Relaxed structures: I4/mmm Bi2O2Se(101) on Pnnm InS(010)

2 cells of Bi2O2Se(101) on 3 of InS(010), with [010] along [001]; the film is strained by +5.0% and +1.8% in the plane and −2.3% along its normal. The learned potential PET-MAD placed the film on the substrate, for up to three pairs of terminations. DFT then relaxed up to 6 Å on each side of the interface, with the rest of the substrate held and the rest of the film rigid, and the same atoms of each slab alone.

The interface (24 Bi, 30 In, 24 O, 30 S and 12 Se atoms), relaxed in r2SCAN+rVV10:
120
Lattice="3.9544 0 0 0 13.463 0 0 0 64" pbc="T T F"
S 1.962 1.839 7.591
S 1.962 6.327 7.591
S 1.962 10.815 7.591
In 3.935 0.786 8.575
In 3.935 5.273 8.575
In 3.935 9.761 8.575
In 0.001 3.924 11.002
In 0.001 8.412 11.002
In 0.001 12.9 11.002
S 1.977 2.329 11.338
S 1.977 6.816 11.338
S 1.977 11.304 11.338
S 0 0.085 13.434
S 0 4.572 13.434
S 0 9.06 13.434
In 1.977 1.684 13.795
In 1.977 6.171 13.795
In 1.977 10.659 13.795
In 1.977 2.804 16.345
In 1.977 7.292 16.345
In 1.977 11.779 16.345
S 0 4.403 16.706
S 0 8.891 16.706
S 0 13.378 16.706
S 1.977 2.159 18.784
S 1.977 6.647 18.784
S 1.977 11.135 18.784
In 0 0.56 19.145
In 0 5.048 19.145
In 0 9.535 19.145
In 0 3.928 21.695
In 0 8.415 21.695
In 0 12.903 21.695
S 1.977 2.328 22.055
S 1.977 6.816 22.055
S 1.977 11.304 22.055
S 0 0.085 24.134
S 0 4.572 24.134
S 0 9.06 24.134
In 1.977 1.684 24.495
In 1.977 6.171 24.495
In 1.977 10.659 24.495
In 1.977 2.804 27.045
In 1.977 7.292 27.045
In 1.977 11.779 27.045
S 0 4.403 27.405
S 0 8.891 27.405
S 0 13.378 27.405
S 1.854 1.9 29.48
S 2.018 11.168 29.456
S 2.075 6.715 29.558
In 3.79 0.126 29.864
In 0.095 5.135 29.861
In 0.048 9.506 29.884
In 0.907 3.126 31.662
In 3.11 13.108 32.516
In 0.619 9.268 32.622
S 2.876 2.226 33.024
S 1.123 11.88 33.448
S 2.584 8.33 33.697
Bi 0.389 3.452 36.167
Bi 2.524 10.293 36.19
O 2.51 2.198 36.373
O 0.534 9.118 36.401
Se 2.588 5.402 37.186
Se 0.49 12.275 37.329
O 0.511 2.599 38.158
O 2.517 9.371 38.176
Bi 2.478 1.471 38.392
Bi 0.535 8.286 38.401
Bi 0.354 4.515 39.652
Bi 2.672 11.292 39.658
O 2.515 3.171 39.984
O 0.51 9.908 39.977
Se 2.557 6.686 40.892
Se 0.465 13.434 40.946
O 0.523 3.791 41.816
O 2.5 10.522 41.816
Bi 2.506 2.603 42.224
Bi 0.529 9.335 42.224
Bi 0.527 5.652 43.182
Bi 2.505 12.384 43.182
O 2.498 4.437 43.594
O 0.52 11.169 43.594
Se 0.513 1.343 44.507
Se 2.49 8.075 44.507
O 0.523 5.026 45.432
O 2.5 11.757 45.432
Bi 2.506 3.838 45.84
Bi 0.529 10.57 45.84
Bi 2.505 0.156 46.798
Bi 0.527 6.887 46.798
O 2.498 5.672 47.21
O 0.52 12.404 47.21
Se 0.513 2.578 48.123
Se 2.49 9.31 48.123
O 0.523 6.261 49.048
O 2.5 12.992 49.048
Bi 2.506 5.073 49.456
Bi 0.529 11.805 49.456
Bi 2.505 1.39 50.414
Bi 0.527 8.122 50.414
O 0.52 0.175 50.826
O 2.498 6.907 50.826
Se 0.513 3.813 51.739
Se 2.49 10.544 51.739
O 2.503 0.719 52.654
O 0.526 7.451 52.654
Bi 2.476 6.157 52.974
Bi 0.498 12.888 52.974
Bi 2.454 2.435 54.189
Bi 0.477 9.167 54.189
O 0.517 1.277 54.437
O 2.494 8.008 54.437
Se 0.661 5.165 55.334
Se 2.638 11.897 55.334
O 2.501 1.658 56.222
O 0.524 8.39 56.222
Bi 0.312 0.413 56.429
Bi 2.29 7.145 56.429

The strained slab of I4/mmm Bi2O2Se(101) alone (24 Bi, 24 O and 12 Se atoms), relaxed in r2SCAN+rVV10:
60
Lattice="3.9544 0 0 0 13.463 0 0 0 33.6" pbc="T T F"
Bi 0.597 3.458 6.664
Bi 2.568 10.231 6.665
O 2.434 2.23 6.868
O 0.459 9.01 6.869
Se 2.334 5.411 7.715
Se 0.365 12.169 7.725
O 0.476 2.593 8.643
O 2.453 9.339 8.636
Bi 2.484 1.492 8.891
Bi 0.506 8.24 8.881
Bi 0.704 4.536 10.154
Bi 2.676 11.27 10.161
O 2.436 3.141 10.473
O 0.461 9.877 10.471
Se 2.392 6.666 11.391
Se 0.42 13.393 11.396
O 0.512 3.78 12.317
O 2.49 10.512 12.317
Bi 2.495 2.593 12.725
Bi 0.518 9.324 12.725
Bi 0.517 5.641 13.683
Bi 2.494 12.373 13.683
O 2.487 4.427 14.095
O 0.51 11.158 14.095
Se 0.503 1.333 15.008
Se 2.48 8.064 15.008
O 0.512 5.015 15.932
O 2.49 11.747 15.932
Bi 2.495 3.828 16.341
Bi 0.518 10.559 16.341
Bi 2.494 0.145 17.299
Bi 0.517 6.876 17.299
O 2.487 5.661 17.711
O 0.51 12.393 17.711
Se 0.503 2.567 18.624
Se 2.48 9.299 18.624
O 0.512 6.25 19.549
O 2.49 12.981 19.549
Bi 2.495 5.062 19.957
Bi 0.518 11.794 19.957
Bi 2.494 1.38 20.915
Bi 0.517 8.111 20.915
O 0.51 0.165 21.327
O 2.487 6.896 21.327
Se 0.503 3.802 22.24
Se 2.48 10.534 22.24
O 2.493 0.709 23.155
O 0.516 7.44 23.155
Bi 2.465 6.146 23.474
Bi 0.488 12.878 23.474
Bi 2.443 2.425 24.69
Bi 0.466 9.156 24.69
O 0.506 1.266 24.938
O 2.484 7.997 24.938
Se 0.65 5.155 25.834
Se 2.628 11.886 25.834
O 2.49 1.647 26.723
O 0.513 8.379 26.723
Bi 0.302 0.403 26.929
Bi 2.279 7.134 26.929
